Relaxed crystal structures

CaCu3Fe4O12 (Im-3), relaxed in r2SCANh:
{"group": "Im-3", "cell": {"a": 7.238}, "sites": [["Ca", "2a", 0, 0, 0], ["Cu", "6b", 0, 0.5, 0.5], ["Fe", "8c", 0.25, 0.25, 0.25], ["O", "24g", 0, 0.1811, 0.3036]]}

CeCu3Fe4O12 (Im-3), relaxed in r2SCAN+U:
{"group": "Im-3", "cell": {"a": 7.399}, "sites": [["Ce", "2a", 0, 0, 0], ["Cu", "6b", 0, 0.5, 0.5], ["Fe", "8c", 0.25, 0.25, 0.25], ["O", "24g", 0, 0.1659, 0.3053]]}

Fe4Al3CrO12 (R3), relaxed in r2SCAN+U:
{"group": "R3", "cell": {"a": 4.94, "c": 27.009}, "sites": [["Cr", "3a", 0, 0, 0.075], ["Fe", "3a", 0, 0, 0.1784], ["Fe", "3a", 0, 0, 0.3177], ["Al", "3a", 0, 0, 0.4215], ["Al", "3a", 0, 0, 0.5743], ["Fe", "3a", 0, 0, 0.6771], ["Fe", "3a", 0, 0, 0.8191], ["Al", "3a", 0, 0, 0.9221], ["O", "9b", 0.6803, -0.0175, 0.122], ["O", "9b", 0.3011, 0.0035, 0.3747], ["O", "9b", 0.6868, -0.0157, 0.6206], ["O", "9b", 0.3124, 0.0141, 0.8754]]}

Fe4Al3CrO12 (R3), relaxed in r2SCAN+U:
{"group": "R3", "cell": {"a": 4.948, "c": 26.703}, "sites": [["Cr", "3a", 0, 0, 0.075], ["Fe", "3a", 0, 0, 0.1787], ["Al", "3a", 0, 0, 0.3228], ["Fe", "3a", 0, 0, 0.4274], ["Al", "3a", 0, 0, 0.5738], ["Fe", "3a", 0, 0, 0.6774], ["Al", "3a", 0, 0, 0.8252], ["Fe", "3a", 0, 0, 0.9284], ["O", "9b", 0.7013, 0.0218, 0.1241], ["O", "9b", 0.3052, 0.0146, 0.3716], ["O", "9b", 0.7091, 0.0246, 0.6221], ["O", "9b", 0.3149, 0.0242, 0.8729]]}

CoFe4Al3O12 (R3), relaxed in r2SCAN+U:
{"group": "R3", "cell": {"a": 4.927, "c": 26.533}, "sites": [["Co", "3a", 0, 0, 0.077], ["Fe", "3a", 0, 0, 0.1791], ["Al", "3a", 0, 0, 0.3237], ["Fe", "3a", 0, 0, 0.4275], ["Al", "3a", 0, 0, 0.5747], ["Fe", "3a", 0, 0, 0.6795], ["Al", "3a", 0, 0, 0.8252], ["Fe", "3a", 0, 0, 0.9294], ["O", "9b", 0.7064, 0.023, 0.1239], ["O", "9b", 0.3119, 0.0212, 0.3731], ["O", "9b", 0.7102, 0.0257, 0.6231], ["O", "9b", 0.3154, 0.026, 0.8733]]}

LaFe4Si3O12 (R-3), relaxed in r2SCAN+U:
{"group": "R-3", "cell": {"a": 10.217, "c": 6.248}, "sites": [["La", "3a", 0, 0, 0], ["Fe", "3b", 0, 0, 0.5], ["Fe", "9e", 0.5, 0, 0], ["Si", "9d", 0.5, 0, 0.5], ["O", "18f", 0.1783, 0.1346, 0.3173], ["O", "18f", 0.0313, 0.2615, 0.0636]]}

LaFe4Al3O12 (P1), relaxed in r2SCAN+U:
{"group": "P1", "cell": {"a": 6.326, "b": 6.335, "c": 6.344, "alpha": 109.61, "beta": 109.34, "gamma": 109.31}, "sites": [["La", "1a", 0, 0, 0], ["Fe", "1a", 0.4884, 0.9997, 0.9659], ["Fe", "1a", 0.5047, 0.582, 0.0753], ["Fe", "1a", 0.5744, 0.0798, 0.4985], ["Fe", "1a", 0.9289, 0.5077, 0.4291], ["Al", "1a", 0.005, 0.5037, 0.0018], ["Al", "1a", 0.0312, 0.0319, 0.5183], ["Al", "1a", 0.4832, 0.5072, 0.508], ["O", "1a", 0.1332, 0.308, 0.8325], ["O", "1a", 0.1607, 0.8778, 0.6884], ["O", "1a", 0.1707, 0.4765, 0.2987], ["O", "1a", 0.3037, 0.1837, 0.473], ["O", "1a", 0.3104, 0.8035, 0.1196], ["O", "1a", 0.5167, 0.3303, 0.2058], ["O", "1a", 0.53, 0.7003, 0.8251], ["O", "1a", 0.6821, 0.8081, 0.4914], ["O", "1a", 0.7102, 0.1875, 0.8695], ["O", "1a", 0.8072, 0.4988, 0.6896], ["O", "1a", 0.8151, 0.1271, 0.3294], ["O", "1a", 0.8873, 0.6953, 0.1985]]}
